Relaxed structures: amorphous Sb45As10Se45

A learned potential made each cell by melting and quenching, and DFT then relaxed it at 0 K.

A cell of the glass, with its volume free (As10Sb44Se44), relaxed in r2SCAN+rVV10:
98
Lattice="14.4214 0 0 0 14.4214 0 0 0 14.4214" pbc="T T T"
Se 12.904 9.384 0.062
Sb 7.197 11.6 0.169
As 3.133 9.021 0.351
Sb 11.031 3.224 0.5
Sb 10.574 10.497 0.643
Sb 2.187 6.53 0.813
Sb 2.155 14.234 1.07
Se 13.112 1.821 1.254
Se 1.454 11.746 1.481
Se 9.007 14.137 1.572
Se 6.185 8.67 1.739
Se 5.265 12.446 1.73
Sb 5.878 5.197 1.937
Sb 9.082 7.389 1.901
Se 12.401 12.564 1.971
Se 5.66 2.662 2.332
Se 11.445 6.01 2.326
As 2.059 2.937 2.449
Sb 14.356 4.59 2.671
Se 10.048 9.545 3.014
Sb 11.079 0.128 3.139
Sb 0.412 8.691 3.212
Se 1.282 0.833 3.334
Sb 7.114 0.194 3.356
Se 4.069 5.825 3.806
Se 2.805 9.562 3.848
Sb 5.869 11.114 3.921
Se 12.995 3.088 4.329
Sb 13.672 12.43 4.297
Sb 3.752 3.269 4.475
Se 8.657 1.972 4.63
Sb 11.094 4.828 4.634
Se 8.041 5.926 4.747
Se 7.902 12.502 4.779
Sb 0.609 6.363 4.871
As 13.382 9.859 5.147
Sb 3.557 12.62 5.093
Se 11.371 13.106 5.386
Sb 6.171 7.585 5.496
Se 4.932 0.34 5.831
As 12.56 6.7 5.867
Sb 6.634 4.042 6.057
Sb 2.891 8.917 6.346
Se 1.84 3.65 6.419
Se 7.93 9.325 6.62
Se 1.188 13.788 6.925
As 0.588 10.135 7.034
Sb 8.852 1.025 7.056
As 4.424 11.044 7.107
Sb 6.627 13.512 7.409
Sb 12.794 1.224 7.466
Se 5.783 6.057 7.561
Se 11.37 3.419 7.814
Sb 13.388 5.105 7.831
Sb 2.302 1.594 7.915
Sb 9.891 7.528 8.028
Se 7.781 3.117 8.16
Se 0.499 8.11 8.418
Sb 11.534 9.917 8.694
Sb 6.741 9.438 8.951
Se 11.14 14.262 8.984
As 3.275 11.046 9.283
Se 0.076 1.904 9.371
Sb 1.792 13.216 9.497
Se 5.575 0.326 9.553
Sb 3.197 5.466 9.623
Se 8.205 11.528 9.593
Sb 11.859 6.402 9.853
Se 8.292 7.677 10.105
Se 14.107 11.828 10.122
As 13.347 8.583 10.217
Se 4.989 3.871 10.664
Sb 5.132 12.478 10.839
Se 4.17 7.438 11.034
Sb 12.689 13.844 11.005
Sb 9.939 10.221 11.09
Se 9.341 4.426 11.208
Sb 0.842 4.751 11.247
Sb 11.907 3.863 11.302
Sb 8.592 1.992 11.647
Sb 3.638 1.529 11.735
Se 10.916 12.393 12.235
Sb 5.752 5.864 12.413
Se 3.11 13.235 12.403
Se 1.829 9.388 12.689
Se 5.978 10.187 12.681
Se 10.82 1.444 12.944
Se 7.174 13.636 12.892
Sb 0.341 7.012 13.041
Sb 1.769 3.053 13.431
Se 7.189 2.921 13.623
Se 12.225 5.11 13.568
Sb 14.407 0.727 13.68
Sb 0.058 11.286 13.726
Se 9.63 8.232 13.943
Sb 5.48 0.956 13.998
As 5.361 8.281 13.988
As 4.101 4.905 14.319

A cell of the glass, with its volume free (As10Sb46Se46), relaxed in r2SCAN+rVV10:
102
Lattice="14.5607 0 0 0 14.5607 0 0 0 14.5607" pbc="T T T"
Se 8.552 11.891 0.195
Se 3.209 9.847 0.362
Se 14.485 8.242 0.511
Sb 1.355 1.119 0.617
Se 3.449 14.064 0.622
Sb 7.267 14.085 0.758
Sb 5.654 9.39 1.112
Se 11.117 5.895 1.374
Se 2.331 3.496 1.456
Sb 9.667 3.023 1.639
Se 6.064 3.53 1.587
Sb 11.962 8.646 1.574
Se 9.482 0.38 1.854
Se 4.916 6.995 1.86
Se 12.126 11.421 1.896
Sb 7.174 5.747 2.235
Sb 13.38 5.063 2.287
Sb 1.67 8.917 2.291
Se 9.191 8.983 2.528
Sb 13.097 0.235 2.585
Sb 9.638 11.569 2.651
As 12.057 2.748 2.865
Sb 0.881 11.67 2.937
Se 6.39 13.146 3.064
Sb 4.009 14.146 3.172
Se 3.318 11.741 3.92
Se 0.622 0.704 4.079
Sb 5.581 2.631 4.111
Se 12.718 7.98 4.28
Se 2.895 5.826 4.43
Se 11.715 14.084 4.619
Se 8.875 1.902 4.851
Sb 2.804 3.331 4.868
Sb 10.238 8.201 4.952
Se 6.778 8.094 5.181
Se 6.481 4.74 5.351
Sb 11.406 2.382 5.499
Sb 14.277 11.232 5.521
Se 10.612 10.692 5.656
Se 2.663 8.817 5.796
Sb 6.61 10.572 5.832
Se 10.416 4.896 5.925
Sb 0.955 6.749 5.96
Sb 14.121 14.095 6.181
Sb 8.478 13.529 6.254
Se 14.164 3.868 6.542
Sb 8.022 3.267 6.914
Sb 2.301 11.281 6.876
Se 5.671 1.712 7.014
Sb 4.855 7.651 7.018
Se 2.307 14.375 6.954
As 8.86 11.021 7.283
Sb 5.805 13.699 7.386
Sb 12.123 5.829 7.684
Sb 3.278 3.888 7.797
Se 9.716 0.57 7.926
Se 5.463 9.927 8.098
Se 10.201 7.704 8.2
Se 13.894 9.109 8.167
As 1.495 5.806 8.422
Se 12.228 12.376 8.447
Sb 14.026 2.132 8.473
Se 6.903 5.952 8.783
Sb 2.229 1.466 8.958
As 0.837 10.638 9.208
Se 3.066 7.347 9.409
Se 11.54 4.155 9.599
Sb 11.747 9.152 9.76
Sb 10.28 13.446 9.815
As 6.638 14.13 9.907
Sb 4.873 4.964 10.116
Se 6.257 2.678 10.437
Sb 14.03 12.792 10.372
Sb 14.06 4.212 10.469
Se 7.186 11.884 10.681
Sb 8.53 6.29 10.835
Se 11.756 0.619 11.023
Se 13.167 7.302 10.958
Sb 4.185 14.028 11.018
Se 4.375 9.721 11.343
Sb 1.77 9.457 11.507
Se 7.738 8.637 11.588
Sb 9.133 2.939 11.885
Se 12.62 11.214 11.912
As 2.818 3.346 12.016
Se 1.673 11.933 12.441
As 1.346 1.469 12.518
Se 8.248 0.593 12.557
Sb 5.015 1.846 12.59
Sb 5.402 11.857 12.562
As 13.718 2.634 12.657
As 7.173 4.712 12.687
Sb 11.56 6.456 12.893
Sb 5.875 7.808 13.208
Sb 10.792 0.114 13.519
Se 11.015 8.853 13.582
Se 13.751 14.154 13.794
As 10.972 2.819 13.87
Sb 14.108 4.954 13.961
Sb 2.486 5.103 14.02
Sb 14.103 11.628 14.036
Se 8.067 6.372 14.316

A cell of the glass, with its volume free (As10Sb44Se44), relaxed in r2SCAN+rVV10:
98
Lattice="14.3698 0 0 0 14.3698 0 0 0 14.3698" pbc="T T T"
Se 7.875 13.32 0
As 11.068 0.461 0.107
Sb 8.071 9.213 0.39
As 2.155 11.366 0.419
Se 13.405 9.767 0.5
Sb 13.043 2.146 0.622
As 11.853 4.603 0.752
Sb 4.719 11.983 0.792
Se 6.368 6.035 0.887
Se 3.204 7.505 1.149
Sb 8.807 1.236 1.282
Se 3.381 3.48 1.481
Sb 13.364 12.071 1.731
Se 9.738 3.979 1.847
Sb 12.5 7.915 2.082
As 10.748 11.906 2.28
Sb 5.604 4.232 2.619
Se 8.685 8.652 2.844
Se 1.21 0.636 2.94
Sb 5.986 9.012 3.237
As 4.578 13.02 3.331
Se 5.286 0.958 3.39
Se 11.746 1.294 3.436
Se 0.106 4.03 3.541
Se 0.338 7.465 3.471
Sb 11.175 9.818 3.884
Se 13.563 11.302 4.227
Se 4.24 5.631 4.316
Se 8.293 13.283 4.296
Se 11.45 5.724 4.374
Sb 2.122 13.095 4.438
Sb 10.933 13.371 4.539
Sb 14.001 1.752 4.714
Se 3.635 10.031 4.722
As 13.784 5.858 5.017
Sb 6.06 11.19 5.118
Se 7.999 5.767 5.207
Sb 7.035 0.965 5.381
Sb 5.91 7.317 5.6
Se 9.86 2.58 5.999
Sb 2.956 2.855 6.013
Sb 1.207 9.566 6.015
Sb 10.149 7.039 6.286
Se 7.837 9.587 6.394
Se 2.804 0.212 6.523
Se 12.947 8.639 6.935
Sb 12.081 3.603 6.981
Se 5.257 3.102 7.211
Sb 11.287 10.628 7.225
Se 2.227 7.531 7.294
Sb 5.568 13.644 7.37
Sb 8.462 3.977 7.799
As 1.679 3.491 8.34
Sb 1.623 11.516 8.258
Sb 10.455 0.381 8.405
As 10.693 5.385 8.402
Se 12.953 12.215 8.505
Se 7.892 12.847 8.558
Se 4.254 11.127 8.702
Se 12.564 1.916 8.903
Sb 7.637 10.141 8.943
Sb 3.76 5.107 8.999
Se 10.14 9.267 9.142
Sb 0.302 7.407 9.161
Se 6.071 7.576 9.289
Sb 5.141 1.384 9.384
Se 8.62 1.894 9.456
Sb 2.227 1.176 9.587
Sb 3.76 8.858 9.903
As 0.973 9.829 10.217
Se 2.165 6.34 10.847
Sb 12.892 10.799 10.772
Se 10.728 13.592 10.785
Se 7.713 4.775 10.858
Sb 5.219 4.159 11.418
Sb 7.753 13.489 11.38
Se 4.982 13.483 11.499
Sb 6.387 6.891 11.787
Sb 10.619 7.06 11.842
Se 2.364 2.454 11.889
Sb 13.832 4.814 11.88
Se 13.159 7.562 11.889
Se 8.006 10.951 11.86
Sb 10.768 1.594 12.066
Se 13.389 1.9 12.342
Sb 1.893 12.481 12.324
Se 4.567 9.474 12.373
Se 13.679 12.564 12.499
As 11.205 4.561 12.721
Se 7.582 2.367 13.621
Sb 2.267 8.959 13.554
Sb 2.017 0.632 13.745
Sb 4.852 0.212 13.887
Sb 9.685 11.472 13.945
Sb 8.428 4.796 14.079
Sb 3.018 5.342 14.071
Se 0.395 5.163 14.281
Se 10.143 7.661 14.326

A cell of the glass, with its volume free (As10Sb46Se46), relaxed in r2SCAN+rVV10:
102
Lattice="14.4955 0 0 0 14.4955 0 0 0 14.4955" pbc="T T T"
Se 5.188 1.434 0.034
Se 7.511 4.368 0.075
Se 2.023 2.602 0.263
Sb 4.331 3.862 0.404
As 0.02 3.915 0.462
Se 10.798 1.473 0.574
As 9.803 7.827 0.584
Se 5.735 8.122 0.976
Se 13.918 7.786 1.069
Se 8.377 10.934 1.393
Sb 5.728 11.094 1.399
Se 14.06 13.776 1.518
Se 11.751 10.701 1.582
Sb 14.314 11.157 1.621
Sb 3.744 0.12 1.78
Sb 7.543 2.643 2.132
Sb 7.871 6.618 2.064
Sb 11.751 3.731 2.208
Sb 0.694 5.773 2.329
Sb 11.774 8.226 2.493
Se 6.065 13.595 2.471
Sb 11.792 14.088 2.72
As 5.3 3.926 2.995
Se 9.378 4.313 3.309
Se 1.588 2.656 3.839
Se 12.422 1.845 3.898
Se 13.198 5.369 3.943
Se 1.934 8.555 3.867
Se 5.074 10.688 3.884
Sb 4.539 8.192 3.961
Sb 4.034 1.847 4.11
Se 8.419 8.294 4.077
Se 9.005 12.331 4.149
Se 2.14 12.844 4.432
Sb 0.152 11.011 4.57
Se 12.816 12.965 5.108
Se 7.548 1.576 5.198
Sb 6.962 13.481 5.376
Sb 7.413 6.46 5.659
Sb 11.658 9.827 5.713
Sb 0.522 14.464 5.676
Se 2.61 5.478 6.123
Sb 8.85 10.55 6.073
Sb 0.713 3.633 6.195
Sb 0.983 7.593 6.172
Sb 9.945 1.38 6.263
Se 10.672 3.929 6.381
As 11.532 7.232 6.431
Sb 5.104 7.917 6.814
As 6.003 10.43 7.164
Sb 3.575 11.827 7.388
Se 5.584 3.675 7.54
Se 8.75 12.892 7.475
Se 4.781 14.211 7.486
Se 2.147 2.078 7.729
Se 2.332 9.07 7.695
Sb 9.35 6.526 7.78
Se 0.789 13.108 7.942
Se 12.724 1.257 7.955
As 13.037 10.356 7.965
As 13.031 7.903 8.297
Se 9.218 1.464 8.783
Sb 11.462 3.384 8.856
Se 13.891 4.888 8.942
Sb 3.605 4.592 9.001
Se 9.032 8.887 9.035
Sb 0.322 0.747 9.436
Sb 6.751 2.462 9.608
Sb 6.584 10.06 9.73
Sb 11.205 11.212 9.716
Se 4.812 6.832 9.978
Sb 5.461 14.33 9.954
Sb 0.832 10.526 10.073
Sb 7.873 12.684 10.075
Sb 3.65 11.199 10.264
As 12.934 13.142 10.611
As 8.141 4.895 10.744
Sb 12.198 7.239 10.762
Sb 0.403 3.718 11.019
Se 0.992 8.12 11.064
Se 4.44 3.27 11.234
Sb 9.38 7.273 11.474
Se 12.008 9.701 11.691
As 11.213 14.437 11.747
Se 12.45 3.339 11.967
Sb 5.776 5.475 11.985
Se 7.927 1.199 12.245
Sb 3.228 8.516 12.292
Sb 14.313 11.782 12.507
Se 1.328 13.965 12.461
Sb 9.233 3.455 12.791
Se 6.856 12.205 12.817
Sb 3.594 12.72 12.755
Sb 0.115 5.852 13.066
Se 6.617 8.388 13.267
Sb 8.589 10.147 13.407
Se 10.604 12.756 13.359
Sb 12.864 1.196 13.475
Se 10.73 6.142 13.703
Se 2.507 6.534 13.94
Se 2.656 10.577 13.961
Sb 8.408 13.946 14.195

A cell of the glass, with its volume free (As10Sb44Se44), relaxed in r2SCAN+rVV10:
98
Lattice="14.3814 0 0 0 14.3814 0 0 0 14.3814" pbc="T T T"
Sb 5.575 1.568 0.163
Se 6.549 13.536 0.281
Se 5.317 8.694 0.47
Sb 10.44 0.833 0.562
Sb 13.995 2.518 0.64
Sb 7.31 4.883 0.616
Se 0.058 5.41 0.573
Se 4.691 4.719 0.748
Sb 3.781 11.495 0.688
Se 10.743 5.644 0.761
Sb 3.272 7.163 0.786
Sb 11 8.84 0.831
Se 1.71 9.768 0.911
Sb 13.502 12.038 0.989
Se 2.154 13.613 0.978
Se 11.005 11.428 1.053
Se 12.768 0.073 1.602
Se 7.565 10.722 2.207
Se 13.139 8.547 2.286
Sb 12.679 5.742 2.596
Se 7.48 7.028 2.595
Se 7.337 2.147 2.804
Sb 9.97 2.687 2.795
Sb 6.929 13.92 2.896
Se 12.988 3 2.963
As 9.559 13.463 3.106
Sb 5.783 8.957 3.262
Sb 1.912 1.63 3.382
Sb 1.616 9.913 3.608
Se 3.621 11.463 3.683
Se 1.766 4.13 4.016
Se 4.354 1.582 4.093
Sb 4.375 4.34 4.077
Se 3.332 7.144 4.097
Se 14.08 11.766 4.053
Sb 8.906 11.166 4.385
Se 10.36 6.952 4.554
Sb 12.238 10.01 4.726
As 9.896 0.842 4.793
Sb 7.871 6.15 5.033
Se 12.181 0.183 5.23
As 13.85 6.462 5.508
Se 1.199 0.191 5.554
Se 6.945 12.272 5.726
Se 6.775 8.238 5.984
Se 11.049 3.566 6.21
Sb 13.353 2.247 6.341
As 14.112 8.768 6.274
Se 4.721 4.567 6.644
Sb 3.618 6.965 6.667
Sb 11.504 6.066 6.774
Se 11.307 11.544 6.904
Sb 1.191 5.383 7.198
As 7.502 2.769 7.303
Sb 4.978 0.295 7.362
Sb 2.402 1.639 7.424
Sb 9.654 9.585 7.476
Sb 0.674 12.436 7.493
Sb 3.396 11.255 7.558
Sb 9.747 1.352 7.999
Sb 7.365 11.206 8.045
Se 8.277 4.845 8.19
As 12.988 8.611 8.46
Sb 13.173 0.967 9.025
As 8.828 13.284 8.979
Se 6.02 1.993 9.093
As 1.291 14.357 9.238
Se 2.535 9.462 9.267
Se 4.44 12.974 9.273
Sb 0.251 6.782 9.542
Se 12.672 5.027 9.596
Sb 0.156 10.438 9.646
Se 4.857 6.107 9.822
Se 2.056 3.591 10.025
Sb 11.147 12.283 9.98
Sb 6.895 7.657 10.298
Sb 9.995 9.661 10.394
Se 9.945 2.197 10.454
Sb 8.034 3.939 10.696
Sb 13.976 3.106 10.81
Se 5.669 9.795 11.035
Sb 7.883 13.647 11.445
Se 9.65 5.727 11.727
Sb 7.865 10.801 12.072
Se 4.198 1.262 12.222
As 4.661 5.606 12.151
Se 3.238 11.751 12.346
Se 10.296 13.197 12.315
Sb 2.87 3.58 12.497
Sb 0.156 9.717 12.541
Se 2.746 7.037 12.598
Se 13.674 12.209 12.651
As 12.128 8.509 12.794
Sb 1.895 13.863 12.775
Sb 7.826 7.092 13.059
Sb 12.435 5.804 13.153
Se 11.927 2.485 13.442
Se 7.687 2.62 13.419

A cell of the glass, with its volume free (As10Sb46Se46), relaxed in r2SCAN+rVV10:
102
Lattice="14.5864 0 0 0 14.5864 0 0 0 14.5864" pbc="T T T"
Sb 0.745 2.188 0.135
Sb 7.574 9.69 0.291
Se 11.867 13.507 0.277
Se 4.027 6.913 0.386
Se 7.114 12.64 0.469
Sb 5.848 5.036 0.634
Sb 14.435 6.045 0.744
Sb 11.656 2.936 0.763
Se 11.328 9.052 0.942
Sb 8.276 0.73 1.316
Sb 4.515 1.031 1.465
Se 3.82 3.505 1.549
Sb 10.166 6.801 1.483
Se 9.294 3.184 1.754
Se 0.355 13.597 1.819
Sb 1.614 9.583 1.945
Sb 9.915 11.696 2.323
Sb 5.013 12.127 2.312
Se 5.963 9.706 2.452
Sb 12.527 14.207 2.775
Sb 3.689 7.64 2.854
Se 6.515 5.869 3.225
Se 9.502 14.152 3.328
Se 2.108 5.551 3.44
Se 14.346 8.701 3.536
Se 12.236 11.701 3.51
Se 12.865 5.197 3.671
Se 3.135 0.718 3.752
Se 2.815 11.081 3.802
Se 6.719 2.007 3.918
Se 8.922 9.952 4.064
Sb 1.407 13.374 4.144
Sb 12.966 2.66 4.638
Sb 9.464 4.736 4.635
Se 6.337 12.611 4.594
Sb 5.32 4.123 4.682
Sb 0.231 6.519 4.893
Sb 11.242 9.203 4.889
Sb 5.6 0.294 5.573
Se 10.779 2.931 6.03
As 9.975 7.08 5.976
Se 13.114 14.462 6.018
Se 0.442 3.159 6.175
Sb 7.406 4.462 6.705
Sb 3.741 8.923 6.674
Sb 7.424 7.345 6.856
Sb 10.047 12.886 6.87
Se 7.818 0.526 7.111
Se 2.343 11.096 7.128
Se 13.56 11.234 7.144
As 11.314 10.464 7.249
As 11.781 6.266 7.377
Se 2.448 0.177 7.48
Sb 14.538 8.939 7.842
Sb 14.533 0.837 7.936
Sb 3.327 2.634 7.989
Se 8.118 11.455 7.996
Sb 14.491 4.748 8.372
Se 4.845 5.848 8.465
Sb 2.49 6.986 8.456
Sb 10.244 4.538 8.763
Sb 5.371 9.991 8.822
Sb 6.669 13.523 8.795
Se 12.441 3.1 9.28
Se 8.211 7.467 9.299
Sb 12.167 8.074 9.265
As 2.942 11.002 9.475
Se 5.236 2.033 9.615
Sb 11.011 13.553 9.556
Se 1.609 3.377 9.834
Se 0.131 13.158 9.862
Se 8.562 2.292 10.194
Sb 10.194 10.799 10.193
Sb 5.736 7.542 10.413
Se 13.881 6.439 10.657
Sb 2.615 13.418 10.674
Sb 0.961 9.566 10.779
Sb 8.572 14.339 10.908
Se 2.765 7.624 11
Se 10.268 5.574 11.21
As 6.323 11.167 11.617
Sb 12.536 4.411 11.764
Se 12.237 10.778 12.029
Sb 4.411 2.781 12.054
Se 5.428 5.095 12.28
Se 8.622 11.326 12.29
Sb 13.591 13.596 12.302
Se 14.375 1.514 12.405
Sb 8.394 3.377 12.577
Sb 1.532 11.826 12.844
As 10.768 2.058 12.988
Sb 12.077 8.423 13.091
As 5.525 9.345 13.125
Se 6.474 1.57 13.25
Sb 5.191 13.025 13.287
Se 1.019 4.536 13.513
Se 0.015 8.237 13.769
As 9.918 14.507 13.835
Se 2.747 0.557 14.179
As 3.832 10.923 14.154
Se 8.147 7.035 14.427
As 11.907 5.451 14.451
